Relaxed structures from a DFT study of Ti(OiPr)4 adsorbed on bare bixbyite Y2O3(111)

They can include metastable forms and reference structures, such as a clean host or a free molecule. Learned potentials proposed many of the starting structures, and made any amorphous part.

A slab (C12H28O76TiY48), relaxed in r2SCAN+rVV10 with the first 40 atoms held:
165
Lattice="14.9658 0 0 -7.4829 12.9608 0 0 0 32" pbc="T T F"
O -0.028 6.558 5
O -1.793 9.699 5
O 1.81 9.658 5.001
O 3.585 6.307 5.317
O -3.818 6.697 5.316
O 0.222 12.912 5.317
O 9.199 3.11 5.449
O 7.665 6.412 5.45
O 10.955 0.029 5.457
O 5.573 3.434 5.451
O 2.027 3.454 5.459
O 9.457 9.473 5.458
Y 7.277 2.026 5.811
Y 9.565 5.29 5.811
Y 5.596 5.64 5.811
Y -0.003 8.639 5.75
Y -1.866 5.791 5.893
Y 3.393 8.45 5.894
Y -1.538 11.675 5.894
Y 11.103 2.109 6.04
Y 3.754 2.286 6.041
Y 1.62 5.535 6.039
Y 7.582 8.562 6.041
Y -3.504 8.785 6.039
Y 1.873 11.597 6.039
Y 0.318 2.337 6.259
Y -5.621 11.512 6.259
Y 5.294 12.068 6.259
O 1.976 0.774 6.368
O 13.301 1.325 6.368
O 7.161 10.857 6.368
O 5.379 0.816 6.641
O 11.563 4.25 6.64
O 5.496 7.889 6.642
O -0.355 4.382 6.806
O 3.86 10.463 6.805
O -3.515 11.072 6.805
O -1.696 7.598 7.076
O 1.743 7.694 7.076
O -0.058 10.624 7.076
O 7.55 2.283 7.976
O 5.674 5.28 7.974
O 9.202 5.401 7.969
O 10.996 1.897 8.21
O 3.622 2.479 8.218
O 7.811 8.577 8.212
O 0.294 2.105 8.446
O 2.004 5.13 8.352
O -4.056 8.663 8.361
O -5.799 11.649 8.446
O 2.028 12.135 8.358
O 5.501 12.158 8.44
Y 2.144 0.868 8.848
Y 5.582 1.33 8.825
Y 13.13 1.411 8.835
Y 11.012 4.161 8.8
Y 5.845 7.462 8.807
Y 7.167 10.671 8.833
Y -0.003 4.318 9.009
Y 7.476 4.322 9.003
Y -3.729 10.805 9.039
Y 3.727 10.803 9.02
Y 9.101 1.181 9.209
Y 3.944 4.481 9.211
Y 1.822 7.233 9.196
Y 9.378 7.3 9.207
Y -2.144 7.76 9.192
Y 0.282 10.934 9.216
O -0.29 6.519 9.585
O 1.969 9.445 9.603
O -1.698 9.932 9.591
O -2.014 3.51 9.678
O 5.437 9.467 9.682
O -3.435 12.948 9.717
O 7.151 0.069 9.843
O 11.321 6.146 9.806
O 3.959 6.747 9.816
O 5.746 3.249 10.037
O 9.282 3.378 10.04
O 7.4 6.355 10.05
O 13.207 0.948 10.967
O 1.703 1.02 10.988
O 7.524 10.975 10.958
O 0.344 4.252 11.225
O 3.604 11.145 11.239
O -3.947 10.57 11.285
O 9.493 0.776 11.374
O 3.391 4.4 11.381
O 9.574 7.83 11.364
O -1.988 7.826 11.594
O 0.288 10.728 11.64
O 1.651 7.317 11.671
Y -0.323 6.296 11.761
Y 2.164 9.539 11.782
Y -1.865 10.004 11.827
Y -1.627 3.107 11.993
Y 11.2 6.355 11.972
Y 3.848 6.54 11.985
Y 5.595 10.004 11.995
Y 7.513 0.093 12.062
Y 1.858 2.86 12.125
Y 9.014 9.917 12.137
Y -4.031 12.822 12.087
Y 11.556 0.19 12.162
Y 9.377 3.037 12.195
Y 5.401 3.37 12.193
Y 7.677 6.621 12.212
Y 14.936 0 12.268
O 7.313 2.27 12.534
O -2.039 5.188 12.575
O 9.382 5.226 12.593
O 5.755 5.541 12.584
O 3.995 8.616 12.582
O 3.816 1.971 12.708
O 11.377 2.351 12.721
O 7.253 8.691 12.724
O -1.928 12.123 12.703
O 0.031 2.084 13.043
O 5.657 11.94 13.048
O -5.761 11.892 13.05
H -4.213 8.465 13.654
H 9.944 0.763 14.189
H -2.007 7.254 14.17
O -2.108 9.987 14.206
H 2.471 11.933 14.415
O -0.05 12.597 14.399
Ti -1.861 11.879 14.607
C -4.188 8.883 14.671
H -4.701 9.852 14.666
O -3.473 12.738 14.663
H 2.293 0.818 14.88
C 2.285 12.902 14.896
H 8.011 2.11 15.1
C -1.97 7.764 15.137
C -2.739 9.073 15.097
H -4.726 8.203 15.333
C 8.341 0.012 15.426
H 4.216 2.259 15.446
H -0.922 7.949 15.386
C 3.094 0.435 15.526
H 10.498 0.057 15.698
C 8.004 1.403 15.934
H -2.386 7.088 15.887
H -5.52 11.624 15.948
H -2.739 9.515 16.099
C 3.787 1.602 16.205
H 0.757 12.254 16.246
H 7.003 1.413 16.369
O -1.621 11.602 16.403
C -4.996 12.405 16.501
H 8.717 1.731 16.693
H 3.079 2.172 16.81
H 4.588 1.241 16.854
H -4.217 11.956 17.121
H -0.648 9.264 17.203
H -5.717 12.904 17.152
H 0.559 10.502 17.575
C -1.484 11.188 17.736
C -0.419 10.106 17.855
H -2.449 10.758 18.053
H -0.221 12.824 18.359
H 5.53 0.174 18.556
C -1.176 12.375 18.637
H -0.358 9.74 18.882
H -1.117 12.054 19.678

A slab (C12H28O76TiY48), relaxed in r2SCAN+rVV10 with the first 40 atoms held:
165
Lattice="14.9658 0 0 -7.4829 12.9608 0 0 0 32" pbc="T T F"
O -0.028 6.558 5
O -1.793 9.699 5
O 1.81 9.658 5.001
O 3.585 6.307 5.317
O -3.818 6.697 5.316
O 0.222 12.912 5.317
O 9.199 3.11 5.449
O 7.665 6.412 5.45
O 10.955 0.029 5.457
O 5.573 3.434 5.451
O 2.027 3.454 5.459
O 9.457 9.473 5.458
Y 7.277 2.026 5.811
Y 9.565 5.29 5.811
Y 5.596 5.64 5.811
Y -0.003 8.639 5.75
Y -1.866 5.791 5.893
Y 3.393 8.45 5.894
Y -1.538 11.675 5.894
Y 11.103 2.109 6.04
Y 3.754 2.286 6.041
Y 1.62 5.535 6.039
Y 7.582 8.562 6.041
Y -3.504 8.785 6.039
Y 1.873 11.597 6.039
Y 0.318 2.337 6.259
Y -5.621 11.512 6.259
Y 5.294 12.068 6.259
O 1.976 0.774 6.368
O 13.301 1.325 6.368
O 7.161 10.857 6.368
O 5.379 0.816 6.641
O 11.563 4.25 6.64
O 5.496 7.889 6.642
O -0.355 4.382 6.806
O 3.86 10.463 6.805
O -3.515 11.072 6.805
O -1.696 7.598 7.076
O 1.743 7.694 7.076
O -0.058 10.624 7.076
O 7.546 2.275 7.975
O 5.681 5.269 7.971
O 9.205 5.4 7.978
O 10.999 1.896 8.213
O 3.624 2.476 8.214
O 7.822 8.576 8.214
O 0.286 2.115 8.441
O 2.009 5.121 8.354
O -4.045 8.647 8.368
O -5.8 11.648 8.443
O 2.029 12.132 8.351
O 5.51 12.165 8.443
Y 2.131 0.875 8.843
Y 5.572 1.332 8.808
Y 13.133 1.419 8.823
Y 11.003 4.17 8.815
Y 5.849 7.46 8.802
Y 7.177 10.668 8.838
Y -0.003 4.34 9.017
Y 7.474 4.314 9.008
Y -3.737 10.783 9.03
Y 3.737 10.807 9.01
Y 9.104 1.173 9.211
Y 3.948 4.473 9.213
Y 1.833 7.232 9.192
Y 9.39 7.292 9.224
Y -2.13 7.729 9.229
Y 0.294 10.918 9.2
O -0.266 6.523 9.584
O 1.98 9.459 9.584
O -1.688 9.932 9.62
O -2.019 3.518 9.697
O 5.444 9.47 9.676
O -3.447 12.94 9.689
O 7.138 0.057 9.815
O 11.326 6.141 9.849
O 3.979 6.73 9.81
O 9.27 3.342 10.03
O 7.393 6.355 10.04
O 5.75 3.232 10.055
O 13.217 0.971 10.967
O 1.679 1.053 10.974
O 7.54 10.979 10.971
O 3.621 11.153 11.226
O 0.29 4.253 11.251
O -3.977 10.508 11.253
O 9.461 0.747 11.392
O 3.374 4.378 11.371
O 9.556 7.826 11.399
O 1.695 7.341 11.578
O -1.952 7.804 11.647
O 0.312 10.737 11.67
Y -0.224 6.327 11.835
Y 2.186 9.543 11.761
Y -1.865 10.053 11.815
Y 7.369 0.06 11.985
Y -1.622 3.085 11.966
Y 3.847 6.527 11.978
Y 5.598 10.01 11.984
Y -3.99 12.811 11.998
Y 11.56 0.199 12.135
Y 11.114 6.419 12.081
Y 1.849 2.869 12.166
Y 9.334 2.986 12.19
Y 5.379 3.337 12.219
Y 7.633 6.605 12.194
Y 9.015 9.916 12.175
Y 7.483 12.954 12.278
O 9.312 5.176 12.478
O 7.275 2.211 12.582
O 5.735 5.512 12.589
O 4.006 8.61 12.56
O -1.986 12.12 12.574
O 3.791 1.943 12.733
O 11.376 2.37 12.705
O 7.224 8.684 12.7
O -2.027 5.221 12.888
O -0.017 2.078 13.047
O 5.657 11.959 13.039
O -5.702 11.904 13.052
H 2.51 4.795 13.892
O 0.092 5.997 14.113
H -2.187 8.83 14.054
H 2.45 7.346 14.182
H 9.03 8.125 14.329
O -3.599 6.643 14.384
H -0.46 9.139 14.369
H 1.293 3.782 14.742
Ti -1.814 5.814 14.694
C 1.944 4.66 14.827
H -4.493 9.073 14.822
C -1.477 9.29 14.753
H -1.674 10.362 14.84
H 13.501 2.528 14.915
H 8.957 5.606 14.888
C 1.107 5.903 15.103
C 1.954 7.16 15.14
C 9.768 8.291 15.125
H 11.062 2.697 15.263
H 1.326 8.026 15.349
C 10.503 7.001 15.461
H 2.675 4.474 15.616
O -1.903 4.367 15.72
C 9.547 5.861 15.772
C 13.11 2.948 15.851
H 2.723 7.1 15.913
O -1.504 7.181 15.937
H 9.211 8.666 15.986
C 11.707 2.429 16.101
H 10.11 4.972 16.062
H 0.629 5.784 16.084
C -1.654 8.564 16.088
H 11.726 1.339 16.186
H -3.843 7.171 16.348
H -2.681 8.776 16.426
H 8.879 6.133 16.592
H 0.098 3.003 16.767
H 0.33 8.969 16.871
C -0.896 2.604 16.975
H 11.305 2.845 17.027
H -0.813 1.52 17.077
C -0.715 9.091 17.163
H -0.901 10.15 17.349
H -1.25 3.023 17.92
H -0.873 8.541 18.091

A slab (C12H28O76TiY48), relaxed in r2SCAN+rVV10 with the first 40 atoms held:
165
Lattice="14.9658 0 0 -7.4829 12.9608 0 0 0 32" pbc="T T F"
O -0.028 6.558 5
O -1.793 9.699 5
O 1.81 9.658 5.001
O 3.585 6.307 5.317
O -3.818 6.697 5.316
O 0.222 12.912 5.317
O 9.199 3.11 5.449
O 7.665 6.412 5.45
O 10.955 0.029 5.457
O 5.573 3.434 5.451
O 2.027 3.454 5.459
O 9.457 9.473 5.458
Y 7.277 2.026 5.811
Y 9.565 5.29 5.811
Y 5.596 5.64 5.811
Y -0.003 8.639 5.75
Y -1.866 5.791 5.893
Y 3.393 8.45 5.894
Y -1.538 11.675 5.894
Y 11.103 2.109 6.04
Y 3.754 2.286 6.041
Y 1.62 5.535 6.039
Y 7.582 8.562 6.041
Y -3.504 8.785 6.039
Y 1.873 11.597 6.039
Y 0.318 2.337 6.259
Y -5.621 11.512 6.259
Y 5.294 12.068 6.259
O 1.976 0.774 6.368
O 13.301 1.325 6.368
O 7.161 10.857 6.368
O 5.379 0.816 6.641
O 11.563 4.25 6.64
O 5.496 7.889 6.642
O -0.355 4.382 6.806
O 3.86 10.463 6.805
O -3.515 11.072 6.805
O -1.696 7.598 7.076
O 1.743 7.694 7.076
O -0.058 10.624 7.076
O 7.549 2.285 7.976
O 5.676 5.281 7.975
O 9.203 5.405 7.971
O 10.995 1.899 8.21
O 3.623 2.479 8.218
O 7.812 8.577 8.213
O 0.294 2.103 8.445
O 2.007 5.128 8.351
O -4.056 8.662 8.363
O -5.8 11.649 8.445
O 2.027 12.136 8.358
O 5.5 12.159 8.44
Y 2.145 0.868 8.848
Y 5.582 1.331 8.825
Y 13.129 1.412 8.834
Y 11.012 4.165 8.802
Y 5.846 7.462 8.807
Y 7.165 10.671 8.829
Y -0.001 4.317 9.008
Y 7.477 4.324 9.004
Y -3.728 10.805 9.037
Y 3.726 10.804 9.02
Y 9.1 1.181 9.209
Y 3.946 4.481 9.212
Y 1.824 7.232 9.195
Y 9.38 7.301 9.215
Y -2.143 7.757 9.192
Y 0.281 10.934 9.216
O -0.287 6.515 9.579
O 1.969 9.445 9.601
O -1.698 9.931 9.586
O -2.013 3.512 9.678
O 5.436 9.468 9.681
O -3.435 12.949 9.718
O 7.148 0.07 9.844
O 11.318 6.149 9.813
O 3.961 6.747 9.816
O 5.748 3.25 10.04
O 9.281 3.378 10.04
O 7.402 6.358 10.055
O 1.702 1.023 10.987
O 13.204 0.951 10.965
O 7.522 10.976 10.954
O 0.345 4.249 11.223
O 3.602 11.145 11.239
O -3.948 10.569 11.284
O 9.487 0.775 11.375
O 3.392 4.401 11.383
O 9.578 7.836 11.381
O -1.973 7.824 11.584
O 0.287 10.728 11.634
O 1.654 7.315 11.666
Y -0.319 6.293 11.756
Y 2.161 9.538 11.781
Y -1.866 9.998 11.821
Y -1.629 3.111 11.992
Y 11.201 6.367 11.985
Y 3.849 6.541 11.986
Y 5.59 10.006 11.995
Y 7.507 0.09 12.063
Y 1.859 2.86 12.126
Y 9.008 9.925 12.131
Y -4.03 12.822 12.088
Y 11.552 0.192 12.159
Y 9.374 3.038 12.196
Y 5.402 3.37 12.197
Y 7.677 6.624 12.217
Y 14.932 0.006 12.263
O 7.312 2.267 12.541
O -2.034 5.192 12.583
O 9.383 5.227 12.593
O 5.756 5.542 12.587
O 3.992 8.618 12.585
O 3.818 1.97 12.708
O 11.374 2.353 12.719
O 7.252 8.696 12.725
O -1.933 12.107 12.713
O 0.028 2.086 13.042
O -5.766 11.896 13.039
O 5.655 11.943 13.045
H -2.624 7.132 14.102
H 9.918 0.775 14.167
H -0.336 7.96 14.169
O -2.066 9.95 14.206
H 2.478 11.943 14.365
O -0.054 12.569 14.391
H -3.97 8.257 14.556
Ti -1.871 11.846 14.611
O -3.473 12.728 14.651
H 2.365 0.928 14.83
C -3.019 7.81 14.865
C 2.283 12.901 14.863
H 7.986 2.077 15.148
C -0.58 8.334 15.171
C -1.992 8.897 15.163
H 0.143 9.11 15.426
C 0.862 12.936 15.413
C 3.068 0.412 15.498
H -5.717 11.687 15.59
H 10.505 0.054 15.658
H 4.293 2.161 15.697
H -3.208 7.204 15.752
H -0.477 7.508 15.879
C 7.992 1.346 15.962
H -2.214 9.326 16.144
H 0.795 12.196 16.216
C 3.777 1.452 16.347
C -5.189 12.335 16.288
H 6.991 1.331 16.398
O -1.601 11.608 16.416
H 8.704 1.662 16.728
H -4.511 11.738 16.899
H -5.919 12.818 16.942
H 4.513 0.98 17.001
H 3.061 1.997 16.965
H 0.61 10.451 17.371
C -1.203 11.587 17.764
H -0.763 9.474 17.911
C -0.25 10.43 18.04
H -0.672 12.529 17.973
H -2.976 10.59 18.484
H -3.08 12.355 18.541
C -2.414 11.506 18.684
H 0.116 10.482 19.067
H -2.093 11.492 19.727

A slab (C12H28O76TiY48), relaxed in r2SCAN+rVV10 with the first 40 atoms held:
165
Lattice="14.9658 0 0 -7.4829 12.9608 0 0 0 32" pbc="T T F"
O -0.028 6.558 5
O -1.793 9.699 5
O 1.81 9.658 5.001
O 3.585 6.307 5.317
O -3.818 6.697 5.316
O 0.222 12.912 5.317
O 9.199 3.11 5.449
O 7.665 6.412 5.45
O 10.955 0.029 5.457
O 5.573 3.434 5.451
O 2.027 3.454 5.459
O 9.457 9.473 5.458
Y 7.277 2.026 5.811
Y 9.565 5.29 5.811
Y 5.596 5.64 5.811
Y -0.003 8.639 5.75
Y -1.866 5.791 5.893
Y 3.393 8.45 5.894
Y -1.538 11.675 5.894
Y 11.103 2.109 6.04
Y 3.754 2.286 6.041
Y 1.62 5.535 6.039
Y 7.582 8.562 6.041
Y -3.504 8.785 6.039
Y 1.873 11.597 6.039
Y 0.318 2.337 6.259
Y -5.621 11.512 6.259
Y 5.294 12.068 6.259
O 1.976 0.774 6.368
O 13.301 1.325 6.368
O 7.161 10.857 6.368
O 5.379 0.816 6.641
O 11.563 4.25 6.64
O 5.496 7.889 6.642
O -0.355 4.382 6.806
O 3.86 10.463 6.805
O -3.515 11.072 6.805
O -1.696 7.598 7.076
O 1.743 7.694 7.076
O -0.058 10.624 7.076
O 7.55 2.28 7.974
O 5.683 5.271 7.973
O 9.204 5.399 7.977
O 11.002 1.899 8.213
O 3.624 2.478 8.212
O 7.816 8.573 8.213
O 0.29 2.121 8.444
O 2.005 5.122 8.36
O -4.056 8.649 8.363
O -5.804 11.648 8.441
O 2.034 12.133 8.354
O 5.506 12.162 8.441
Y 2.134 0.874 8.835
Y 5.574 1.333 8.805
Y 13.135 1.417 8.816
Y 11.006 4.174 8.82
Y 5.847 7.455 8.807
Y 7.172 10.666 8.833
Y -0.005 4.348 9.029
Y 7.477 4.314 9.014
Y -3.74 10.786 9.024
Y 3.733 10.799 9.014
Y 9.108 1.179 9.211
Y 3.95 4.473 9.211
Y 1.832 7.231 9.197
Y 9.38 7.29 9.22
Y -2.143 7.737 9.22
Y 0.298 10.923 9.202
O -0.272 6.535 9.597
O 1.977 9.45 9.596
O -1.692 9.947 9.604
O -2.012 3.512 9.696
O 5.442 9.466 9.678
O -3.445 12.941 9.684
O 7.143 0.068 9.807
O 3.976 6.728 9.82
O 11.311 6.146 9.857
O 9.276 3.349 10.037
O 5.75 3.231 10.052
O 7.393 6.352 10.054
O 1.688 1.042 10.963
O 13.221 0.95 10.956
O 7.536 10.972 10.964
O -3.977 10.512 11.249
O 3.615 11.135 11.234
O 0.28 4.291 11.289
O 9.469 0.75 11.388
O 3.38 4.367 11.365
O 9.54 7.84 11.393
O 1.688 7.316 11.597
O -1.99 7.817 11.566
O 0.317 10.762 11.638
Y -0.268 6.385 11.841
Y 2.179 9.535 11.779
Y -1.867 10.063 11.798
Y 7.377 0.073 11.974
Y -1.606 3.04 11.956
Y 3.836 6.511 11.989
Y 5.592 9.994 11.989
Y -3.986 12.809 11.995
Y 11.561 0.184 12.132
Y 1.86 2.857 12.145
Y 11.103 6.487 12.079
Y 9.359 2.998 12.2
Y 5.386 3.335 12.216
Y 7.638 6.599 12.219
Y 9.006 9.924 12.161
Y 7.485 12.94 12.274
O 9.347 5.195 12.508
O 7.29 2.226 12.573
O 5.735 5.507 12.597
O 3.999 8.594 12.573
O -1.98 12.127 12.561
O 3.794 1.942 12.739
O 11.394 2.347 12.699
O 7.232 8.685 12.712
O -2.062 5.155 12.839
O 0.007 2.053 13.024
O -5.698 11.9 13.048
O 5.659 11.942 13.032
H 0.009 8.718 13.104
H 1.424 4.909 13.602
O -0.506 7.055 14.158
C -0.18 8.412 14.161
H -2.243 9.041 14.203
O -3.328 7.073 14.336
H 8.913 7.639 14.365
H 1.957 8.126 14.471
H -1.063 10.378 14.477
C 1.769 4.806 14.64
Ti -1.931 5.638 14.592
H 2.718 4.257 14.669
C -1.292 9.324 14.664
H 9.756 3.217 14.912
C 1.12 8.67 14.916
H 1.365 9.739 14.926
H 1.936 5.82 15.009
H 0.684 3.03 15.175
O -0.565 4.605 15.216
H 9.356 6.148 15.25
H -4.088 8.783 15.164
H 12.188 2.723 15.343
C 9.397 7.239 15.263
C -4.118 7.694 15.346
C 0.706 4.087 15.477
O 11.733 4.719 15.503
H -1.436 9.208 15.74
C 10.139 3.011 15.912
C 11.608 3.397 15.988
H 1.016 8.348 15.954
H 9.993 1.952 16.139
H 8.823 7.619 16.111
H 9.551 3.604 16.617
C -3.564 7.455 16.748
H -2.481 7.61 16.774
C 1.046 4.194 16.955
H 2.05 3.81 17.146
H 11.196 6.438 17.076
H 1.006 5.239 17.273
C 12.129 3.312 17.413
H -1.798 3.636 17.447
H -4.013 8.157 17.452
H 0.343 3.62 17.557
H 12.07 2.288 17.787
H 11.54 3.957 18.07

The free adsorbate (C12H28O4Ti), relaxed in r2SCAN+rVV10:
45
C12H28O4Ti
Ti 0.216 -0.038 -0.279
C -3.309 0.695 -0.273
C -2.266 1.68 -0.775
C -2.024 2.809 0.214
O -1.052 1 -1.033
H -3.45 -0.113 -0.992
H -2.984 0.265 0.678
H -4.269 1.192 -0.119
H -2.6 2.102 -1.732
H -1.671 2.398 1.163
H -1.27 3.497 -0.169
H -2.944 3.367 0.395
C 0.473 -1.953 2.846
C 0.391 -0.438 2.757
C 1.739 0.227 2.987
O -0.118 -0.067 1.494
H -0.505 -2.398 2.656
H 1.174 -2.332 2.1
H 0.812 -2.266 3.836
H -0.323 -0.072 3.508
H 1.648 1.311 2.904
H 2.125 -0.014 3.979
H 2.456 -0.118 2.239
C 1.958 2.944 -0.522
C 2.734 1.659 -0.759
C 3.349 1.606 -2.147
O 1.897 0.535 -0.583
H 2.612 3.814 -0.609
H 1.156 3.035 -1.258
H 1.513 2.945 0.475
H 3.534 1.58 -0.009
H 2.566 1.687 -2.903
H 3.875 0.663 -2.294
H 4.055 2.427 -2.287
C -0.577 -4.02 -0.696
C -1.023 -2.605 -1.02
C -1.601 -2.485 -2.42
O 0.096 -1.74 -0.898
H -1.417 -4.714 -0.762
H -0.162 -4.069 0.311
H 0.193 -4.335 -1.403
H -1.79 -2.3 -0.29
H -2.488 -3.112 -2.529
H -1.875 -1.45 -2.629
H -0.858 -2.799 -3.155
